Relaxed structures: Pd(001) on C-ended W2C(110) (ζ-Fe2N structure)

The metal film is strained to fit the substrate, and the learned potential PET-MAD placed it. DFT then relaxed the substrate's upper half and the film's two nearest planes, with the rest of the film rigid.

The substrate's slab alone (36 C and 72 W atoms), relaxed in r2SCAN+rVV10:
108
Lattice="7.6788 0 0 0 15.5855 0 0 0 29.0666" pbc="T T F"
C 3.2 1.137 5.502
C 7.039 1.46 5.5
C 3.2 6.332 5.502
C 7.039 6.655 5.5
C 3.2 11.527 5.502
C 7.039 11.85 5.5
W 5.256 0.473 5.756
W 1.415 2.124 5.757
W 5.256 5.669 5.756
W 1.415 7.319 5.757
W 5.256 10.864 5.756
W 1.415 12.514 5.757
W 6.268 3.07 6.526
W 2.428 4.724 6.526
W 6.268 8.265 6.526
W 2.428 9.919 6.526
W 6.268 13.46 6.526
W 2.428 15.114 6.526
W 0.01 0.428 7.279
W 3.85 2.17 7.279
W 0.01 5.623 7.279
W 3.85 7.365 7.279
W 0.01 10.818 7.279
W 3.85 12.56 7.279
W 1.103 2.923 8.242
W 4.942 4.869 8.243
W 1.103 8.118 8.242
W 4.942 10.064 8.243
W 1.103 13.314 8.242
W 4.942 15.259 8.243
C 3.019 3.883 8.284
C 6.859 3.91 8.284
C 3.019 9.078 8.284
C 6.859 9.105 8.284
C 3.019 14.273 8.284
C 6.859 14.3 8.284
W 2.243 0.434 9.183
W 6.082 2.163 9.182
W 2.243 5.629 9.183
W 6.082 7.358 9.182
W 2.243 10.824 9.183
W 6.082 12.553 9.182
W 3.537 3.019 10.085
W 7.377 4.774 10.085
W 3.537 8.214 10.085
W 7.377 9.969 10.085
W 3.537 13.409 10.085
W 7.377 15.164 10.085
W 4.705 0.443 11.029
C 2.793 1.302 11.03
C 6.633 1.296 11.03
W 0.866 2.155 11.029
W 4.705 5.638 11.029
C 2.793 6.497 11.03
C 6.633 6.491 11.03
W 0.866 7.35 11.029
W 4.705 10.833 11.029
C 2.793 11.692 11.03
C 6.633 11.686 11.03
W 0.866 12.545 11.029
W 5.871 3.003 12.012
C 0.126 3.867 11.958
C 3.965 3.925 11.958
W 2.032 4.79 12.012
W 5.871 8.198 12.012
C 0.126 9.062 11.958
C 3.965 9.12 11.958
W 2.032 9.985 12.012
W 5.871 13.393 12.012
C 0.126 14.257 11.958
C 3.965 14.316 11.958
W 2.032 15.181 12.012
W 7.104 0.421 12.895
W 3.264 2.176 12.895
W 7.104 5.617 12.895
W 3.264 7.371 12.895
W 7.104 10.812 12.895
W 3.264 12.566 12.895
W 0.537 2.966 13.842
W 4.376 4.826 13.842
W 0.537 8.161 13.842
W 4.376 10.021 13.842
W 0.537 13.356 13.842
W 4.376 15.216 13.842
W 1.724 0.466 14.611
W 5.564 2.131 14.611
W 1.724 5.661 14.611
W 5.564 7.326 14.611
W 1.724 10.857 14.611
W 5.564 12.521 14.611
C 3.642 1.305 14.907
C 7.481 1.292 14.906
C 3.642 6.5 14.907
C 7.481 6.487 14.906
C 3.642 11.695 14.907
C 7.481 11.682 14.906
W 3.029 3.175 15.449
W 6.868 4.617 15.449
W 3.029 8.37 15.449
W 6.868 9.812 15.449
W 3.029 13.565 15.449
W 6.868 15.008 15.449
C 4.97 3.808 15.753
C 1.13 3.984 15.753
C 4.97 9.003 15.753
C 1.13 9.179 15.753
C 4.97 14.198 15.753
C 1.13 14.374 15.753

The strained film alone (64 Pd atoms), relaxed in r2SCAN+rVV10:
64
Lattice="7.6788 0 0 0 15.5855 0 0 0 29.0666" pbc="T T F"
Pd 1.762 0.788 17.919
Pd 5.601 0.788 17.919
Pd 3.682 2.736 17.919
Pd 7.521 2.736 17.919
Pd 1.762 4.684 17.919
Pd 5.601 4.684 17.919
Pd 3.682 6.633 17.919
Pd 7.521 6.633 17.919
Pd 1.762 8.581 17.919
Pd 5.601 8.581 17.919
Pd 3.682 10.529 17.919
Pd 7.521 10.529 17.919
Pd 1.762 12.477 17.919
Pd 5.601 12.477 17.919
Pd 3.682 14.425 17.919
Pd 7.521 14.425 17.919
Pd 3.682 0.788 19.862
Pd 7.521 0.788 19.862
Pd 1.762 2.737 19.862
Pd 5.602 2.737 19.862
Pd 3.682 4.685 19.862
Pd 7.521 4.685 19.862
Pd 1.762 6.633 19.862
Pd 5.602 6.633 19.862
Pd 3.682 8.581 19.862
Pd 7.521 8.581 19.862
Pd 1.762 10.529 19.862
Pd 5.602 10.529 19.862
Pd 3.682 12.477 19.862
Pd 7.521 12.477 19.862
Pd 1.762 14.426 19.862
Pd 5.602 14.426 19.862
Pd 1.763 0.79 21.81
Pd 5.603 0.79 21.81
Pd 3.683 2.738 21.81
Pd 7.523 2.738 21.81
Pd 1.763 4.686 21.81
Pd 5.603 4.686 21.81
Pd 3.683 6.634 21.81
Pd 7.523 6.634 21.81
Pd 1.763 8.582 21.81
Pd 5.603 8.582 21.81
Pd 3.683 10.53 21.81
Pd 7.523 10.53 21.81
Pd 1.763 12.479 21.81
Pd 5.603 12.479 21.81
Pd 3.683 14.427 21.81
Pd 7.523 14.427 21.81
Pd 3.683 0.79 23.756
Pd 7.523 0.79 23.756
Pd 1.763 2.738 23.756
Pd 5.603 2.738 23.756
Pd 3.683 4.686 23.756
Pd 7.523 4.686 23.756
Pd 1.763 6.634 23.756
Pd 5.603 6.634 23.756
Pd 3.683 8.582 23.756
Pd 7.523 8.582 23.756
Pd 1.763 10.53 23.756
Pd 5.603 10.53 23.756
Pd 3.683 12.479 23.756
Pd 7.523 12.479 23.756
Pd 1.763 14.427 23.756
Pd 5.603 14.427 23.756
